Relaxed point defects in Al3Pt4Ge4 (R-3m)

Each is one defect in a periodic cell, named by the atoms that it adds and removes. Nearby atoms may have rearranged, and its site needn't be the most stable one. Unless it was free, the lattice is the bulk crystal's, which may come from another functional.

One interstitial H atom (Al9Ge12HPt12), relaxed in r2SCAN with the lattice free:
34
Lattice="0 -2.4354 12.4003 0 -4.8512 -12.3964 6.3193 13.3458 24.7908" pbc="T T T"
Ge 0.023 -2.404 -3.436
Pt 0.005 -2.422 -0.879
Pt 0.003 -4.842 0.848
Pt 2.109 -1.201 0.858
Al 2.109 1.234 1.796
Ge 0.016 -4.845 3.39
Ge 2.109 -1.203 3.398
Pt 2.109 1.228 4.305
Ge 2.109 0.761 6.877
Ge 4.232 4.874 7.05
H 2.109 2.4 7.114
Pt 2.109 3.808 8.082
Ge 2.109 -1.159 9.025
Al 2.109 3.642 10.576
Pt 2.109 -1.205 11.533
Al 0.003 -2.422 12.383
Al 2.109 1.224 12.384
Al 4.216 4.864 12.379
Pt 4.216 7.296 13.241
Al 4.222 2.441 14.197
Ge 4.203 7.293 15.783
Pt 4.222 2.452 16.712
Ge 2.109 1.277 17.628
Ge 4.266 4.856 17.678
Ge 6.272 8.499 17.676
Pt 4.23 4.846 20.439
Pt 6.308 8.49 20.437
Ge 4.196 7.299 21.357
Al 4.241 4.857 22.954
Al 6.297 8.5 22.952
Pt 4.214 7.281 23.914
Al 6.316 10.936 26.591
Pt 6.316 10.946 29.106
Ge 6.306 10.933 31.845
